Relaxed crystal structures

SrCrN2 (P21/c), relaxed in r2SCAN:
{"group": "P2_1/c", "cell": {"a": 6.003, "b": 7.542, "c": 5.708, "beta": 113.14}, "sites": [["Sr", "4e", 0.1633, 0.0817, 0.3193], ["Cr", "4e", 0.3937, 0.6388, 0.4145], ["N", "4e", 0.2938, 0.7043, 0.088], ["N", "4e", 0.2727, 0.0862, 0.9246]]}

KSrTiTaN4 (P4/nmm), relaxed in r2SCAN:
{"group": "P4/nmm", "origin": 2, "cell": {"a": 3.926, "c": 16.28}, "sites": [["Sr", "2c", 0.25, 0.25, 0.9234], ["N", "2c", 0.25, 0.25, 0.0825], ["Ti", "2c", 0.25, 0.25, 0.1941], ["N", "4f", 0.75, 0.25, 0.2327], ["Ta", "2c", 0.25, 0.25, 0.719], ["N", "2c", 0.25, 0.25, 0.6094], ["K", "2c", 0.25, 0.25, 0.4308]]}

NaSrTiTaN4 (P4/nmm), relaxed in r2SCAN:
{"group": "P4/nmm", "origin": 2, "cell": {"a": 3.887, "c": 15.706}, "sites": [["Sr", "2c", 0.25, 0.25, 0.9203], ["N", "2c", 0.25, 0.25, 0.0861], ["Ti", "2c", 0.25, 0.25, 0.202], ["N", "4f", 0.75, 0.25, 0.2428], ["Ta", "2c", 0.25, 0.25, 0.7057], ["N", "2c", 0.25, 0.25, 0.5918], ["Na", "2c", 0.25, 0.25, 0.4403]]}

KNaSr2Ti2Ta2N8 (P4mm), relaxed in r2SCAN:
{"group": "P4mm", "cell": {"a": 3.91, "c": 15.979}, "sites": [["Sr", "1b", 0.5, 0.5, 0.078], ["N", "1a", 0, 0, 0.0842], ["Ti", "1a", 0, 0, 0.1979], ["N", "2c", 0.5, 0, 0.2378], ["Ta", "1b", 0.5, 0.5, 0.2874], ["N", "1b", 0.5, 0.5, 0.3991], ["K", "1a", 0, 0, 0.4331], ["Na", "1b", 0.5, 0.5, 0.5638], ["N", "1a", 0, 0, 0.6005], ["Ta", "1a", 0, 0, 0.7124], ["N", "2c", 0.5, 0, 0.7623], ["Ti", "1b", 0.5, 0.5, 0.8019], ["N", "1b", 0.5, 0.5, 0.9156], ["Sr", "1a", 0, 0, 0.9217]]}

KSrTiTaN4 (P4/nmm), relaxed in r2SCAN:
{"group": "P4/nmm", "origin": 2, "cell": {"a": 3.931, "c": 16.18}, "sites": [["N", "2a", 0.75, 0.25, 0], ["Ti", "2c", 0.25, 0.25, 0.0401], ["N", "2c", 0.25, 0.25, 0.152], ["Sr", "2c", 0.25, 0.25, 0.8355], ["K", "2c", 0.25, 0.25, 0.317], ["N", "2c", 0.25, 0.25, 0.6572], ["Ta", "2c", 0.25, 0.25, 0.5467], ["N", "2b", 0.75, 0.25, 0.5]]}

KNaSr2Ti2Ta2N8 (P4/nmm), relaxed in r2SCAN:
{"group": "P4/nmm", "origin": 2, "cell": {"a": 3.91, "c": 31.966}, "sites": [["Sr", "2c", 0.25, 0.25, 0.9609], ["N", "2c", 0.25, 0.25, 0.0421], ["Ti", "2c", 0.25, 0.25, 0.099], ["N", "4f", 0.75, 0.25, 0.1189], ["Ta", "2c", 0.25, 0.25, 0.8563], ["N", "2c", 0.25, 0.25, 0.8005], ["K", "2c", 0.25, 0.25, 0.2167], ["Na", "2c", 0.25, 0.25, 0.7179], ["N", "2c", 0.25, 0.25, 0.3003], ["Ta", "2c", 0.25, 0.25, 0.3563], ["N", "4f", 0.75, 0.25, 0.3812], ["Ti", "2c", 0.25, 0.25, 0.599], ["N", "2c", 0.25, 0.25, 0.5421], ["Sr", "2c", 0.25, 0.25, 0.4609]]}

KNaSr2Ti2Ta2N8 (Pm), relaxed in r2SCAN:
{"group": "Pm", "cell": {"a": 3.913, "b": 3.913, "c": 15.973, "beta": 91.11}, "sites": [["Sr", "1b", 0.51, 0.5, 0.078], ["N", "1a", 0.0106, 0, 0.0844], ["Ti", "1a", 0.0196, 0, 0.1981], ["N", "1a", 0.5228, 0, 0.238], ["N", "1b", 0.0228, 0.5, 0.238], ["Ta", "1b", 0.5266, 0.5, 0.2874], ["N", "1b", 0.5349, 0.5, 0.3993], ["K", "1a", 0.0398, 0, 0.434], ["Na", "1b", 0.5613, 0.5, 0.5619], ["N", "1a", 0.9595, 0, 0.6007], ["Ta", "1a", 0.9804, 0, 0.7126], ["N", "1a", 0.4851, 0, 0.7627], ["N", "1b", 0.9844, 0.5, 0.7624], ["Ti", "1b", 0.4882, 0.5, 0.8019], ["N", "1b", 0.497, 0.5, 0.9158], ["Sr", "1a", 0.9977, 0, 0.9217]]}

KSrHfTaN4 (P4/nmm), relaxed in r2SCAN:
{"group": "P4/nmm", "origin": 2, "cell": {"a": 4.011, "c": 16.717}, "sites": [["Sr", "2c", 0.25, 0.25, 0.9299], ["N", "2c", 0.25, 0.25, 0.0816], ["Hf", "2c", 0.25, 0.25, 0.2007], ["N", "4f", 0.75, 0.25, 0.2462], ["Ta", "2c", 0.25, 0.25, 0.7101], ["N", "2c", 0.25, 0.25, 0.6037], ["K", "2c", 0.25, 0.25, 0.4319]]}

KSrHfTaN4 (P2/m), relaxed in r2SCAN:
{"group": "P2/m", "cell": {"a": 5.673, "b": 3.243, "c": 12.386, "beta": 98.57}, "sites": [["Sr", "1a", 0, 0, 0], ["Sr", "1e", 0.5, 0.5, 0], ["N", "2m", 0.3757, 0, 0.1445], ["N", "2n", 0.8806, 0.5, 0.1446], ["Hf", "2m", 0.7533, 0, 0.242], ["Ta", "2n", 0.261, 0.5, 0.2484], ["N", "2m", 0.1226, 0, 0.3257], ["N", "2n", 0.5929, 0.5, 0.3278], ["K", "1g", 0.5, 0, 0.5], ["K", "1f", 0, 0.5, 0.5]]}

KNaSr4Ti4Ta2N12 (P4/nmm), relaxed in r2SCAN:
{"group": "P4/nmm", "origin": 2, "cell": {"a": 3.899, "c": 47.392}, "sites": [["N", "2a", 0.75, 0.25, 0], ["Ti", "2c", 0.25, 0.25, 0.014], ["N", "2c", 0.25, 0.25, 0.0524], ["Sr", "2c", 0.25, 0.25, 0.9453], ["Sr", "2c", 0.25, 0.25, 0.1073], ["N", "2c", 0.25, 0.25, 0.8905], ["Ti", "2c", 0.25, 0.25, 0.8521], ["N", "4f", 0.75, 0.25, 0.1613], ["Ta", "2c", 0.25, 0.25, 0.1782], ["N", "2c", 0.25, 0.25, 0.2158], ["K", "2c", 0.25, 0.25, 0.7725], ["Na", "2c", 0.25, 0.25, 0.2716], ["N", "2c", 0.25, 0.25, 0.7159], ["Ta", "2c", 0.25, 0.25, 0.6782], ["N", "4f", 0.75, 0.25, 0.3387], ["Ti", "2c", 0.25, 0.25, 0.3521], ["N", "2c", 0.25, 0.25, 0.3905], ["Sr", "2c", 0.25, 0.25, 0.6073], ["Sr", "2c", 0.25, 0.25, 0.4453], ["N", "2c", 0.25, 0.25, 0.5524], ["Ti", "2c", 0.25, 0.25, 0.514], ["N", "2b", 0.75, 0.25, 0.5]]}

KNaSr4Ti4Ta2N12 (P4/nmm), relaxed in r2SCAN:
{"group": "P4/nmm", "origin": 2, "cell": {"a": 3.896, "c": 47.431}, "sites": [["K", "2c", 0.25, 0.25, 0.9763], ["N", "2c", 0.25, 0.25, 0.0379], ["Ta", "2c", 0.25, 0.25, 0.0756], ["N", "4f", 0.75, 0.25, 0.0924], ["Ti", "2c", 0.25, 0.25, 0.8941], ["N", "2c", 0.25, 0.25, 0.8558], ["Sr", "2c", 0.25, 0.25, 0.1464], ["Sr", "2c", 0.25, 0.25, 0.8009], ["N", "2c", 0.25, 0.25, 0.2013], ["Ti", "2c", 0.25, 0.25, 0.2397], ["N", "4f", 0.75, 0.25, 0.2538], ["Ti", "2c", 0.25, 0.25, 0.7322], ["N", "2c", 0.25, 0.25, 0.6938], ["Sr", "2c", 0.25, 0.25, 0.3084], ["Sr", "2c", 0.25, 0.25, 0.6389], ["N", "2c", 0.25, 0.25, 0.3632], ["Ti", "2c", 0.25, 0.25, 0.4016], ["N", "4f", 0.75, 0.25, 0.415], ["Ta", "2c", 0.25, 0.25, 0.568], ["N", "2c", 0.25, 0.25, 0.5303], ["Na", "2c", 0.25, 0.25, 0.4802]]}

KNaSr4Ti4Ta2N12 (P4/nmm), relaxed in r2SCAN:
{"group": "P4/nmm", "origin": 2, "cell": {"a": 3.912, "c": 46.955}, "sites": [["K", "2c", 0.25, 0.25, 0.9761], ["N", "2c", 0.25, 0.25, 0.0381], ["Ta", "2c", 0.25, 0.25, 0.0761], ["N", "4f", 0.75, 0.25, 0.093], ["Ti", "2c", 0.25, 0.25, 0.8935], ["N", "2c", 0.25, 0.25, 0.8548], ["Sr", "2c", 0.25, 0.25, 0.1473], ["Sr", "2c", 0.25, 0.25, 0.7996], ["N", "2c", 0.25, 0.25, 0.2026], ["Ti", "2c", 0.25, 0.25, 0.2414], ["N", "4f", 0.75, 0.25, 0.2554], ["Ti", "2c", 0.25, 0.25, 0.7305], ["N", "2c", 0.25, 0.25, 0.6917], ["Sr", "2c", 0.25, 0.25, 0.3105], ["Sr", "2c", 0.25, 0.25, 0.6365], ["N", "2c", 0.25, 0.25, 0.3657], ["Ti", "2c", 0.25, 0.25, 0.4045], ["N", "4f", 0.75, 0.25, 0.4178], ["Ta", "2c", 0.25, 0.25, 0.5652], ["N", "2c", 0.25, 0.25, 0.5272], ["Na", "2b", 0.75, 0.25, 0.5]]}
